Relaxed surfaces of ZrTa2C (Cmmm)

Miller indices refer to the conventional cell with roughly a = 4.8 Å, b = 8.8 Å, c = 3.1 Å. A slab's termination, or an adsorbate's site, needn't be the most stable one. Unless it was free, the lattice is the bulk crystal's, which may come from another functional.

A (100) slab (3 C, 6 Ta and 3 Zr atoms), relaxed in RPBE:
12
Lattice="3.1066 0 0 0 8.8195 0 0 0 19.864" pbc="T T F"
C 0 4.41 7.362
Zr 0 0 7.62
Ta 1.553 2.951 7.555
Ta 1.553 5.869 7.555
C 0 0 9.932
Ta 1.553 1.525 9.932
Zr 0 4.41 9.932
Ta 1.553 7.295 9.932
Zr 0 0 12.244
Ta 1.553 2.951 12.309
Ta 1.553 5.869 12.309
C 0 4.41 12.502

A (100) slab with H added as an adsorbate (6 C, 1 H, 12 Ta and 6 Zr atoms), relaxed in RPBE with the first 16 atoms held:
25
Lattice="6.2132 0 0 0 8.8195 0 0 0 19.864" pbc="T T F"
C 0 4.41 6.112
C 3.107 4.41 6.112
Ta 1.553 2.951 6.305
Ta 4.66 2.951 6.305
Ta 1.553 5.869 6.305
Ta 4.66 5.869 6.305
Zr 0 0 6.37
Zr 3.107 0 6.37
C 0 0 8.682
C 3.107 0 8.682
Ta 1.553 1.525 8.682
Ta 4.66 1.525 8.682
Zr 0 4.41 8.682
Zr 3.107 4.41 8.682
Ta 1.553 7.295 8.682
Ta 4.66 7.295 8.682
Zr 3.107 0.041 10.99
Zr 0 8.789 10.987
Ta 1.561 2.951 11.054
Ta 4.652 2.951 11.054
Ta 1.536 5.869 11.09
Ta 4.678 5.869 11.09
C 3.107 4.424 11.227
C 0 4.381 11.263
H 0 6.907 11.98

A (100) slab with H added as an adsorbate (6 C, 1 H, 12 Ta and 6 Zr atoms), relaxed in RPBE with the first 16 atoms held:
25
Lattice="6.2132 0 0 0 8.8195 0 0 0 19.864" pbc="T T F"
C 0 4.41 6.112
C 3.107 4.41 6.112
Ta 1.553 2.951 6.305
Ta 4.66 2.951 6.305
Ta 1.553 5.869 6.305
Ta 4.66 5.869 6.305
Zr 0 0 6.37
Zr 3.107 0 6.37
C 0 0 8.682
C 3.107 0 8.682
Ta 1.553 1.525 8.682
Ta 4.66 1.525 8.682
Zr 0 4.41 8.682
Zr 3.107 4.41 8.682
Ta 1.553 7.295 8.682
Ta 4.66 7.295 8.682
Ta 1.553 5.864 11.036
Zr 3.125 8.801 11
Zr 6.194 8.801 11
Ta 1.553 2.953 11.052
Ta 4.66 2.959 11.055
Ta 4.66 5.914 11.12
C 3.116 4.422 11.252
C 6.203 4.422 11.252
H 4.66 7.665 12.101

A (100) slab (6 C, 12 Ta and 6 Zr atoms), relaxed in RPBE with the first 16 atoms held:
24
Lattice="6.2132 0 0 0 8.8195 0 0 0 19.864" pbc="T T F"
C 0 4.41 6.112
C 3.107 4.41 6.112
Ta 1.553 2.951 6.305
Ta 4.66 2.951 6.305
Ta 1.553 5.869 6.305
Ta 4.66 5.869 6.305
Zr 0 0 6.37
Zr 3.107 0 6.37
C 0 0 8.682
C 3.107 0 8.682
Ta 1.553 1.525 8.682
Ta 4.66 1.525 8.682
Zr 0 4.41 8.682
Zr 3.107 4.41 8.682
Ta 1.553 7.295 8.682
Ta 4.66 7.295 8.682
Zr 0 8.818 10.994
Zr 3.107 8.818 10.994
Ta 1.553 2.95 11.059
Ta 4.66 2.95 11.059
Ta 1.554 5.868 11.059
Ta 4.66 5.868 11.059
C 0 4.409 11.255
C 3.107 4.409 11.256
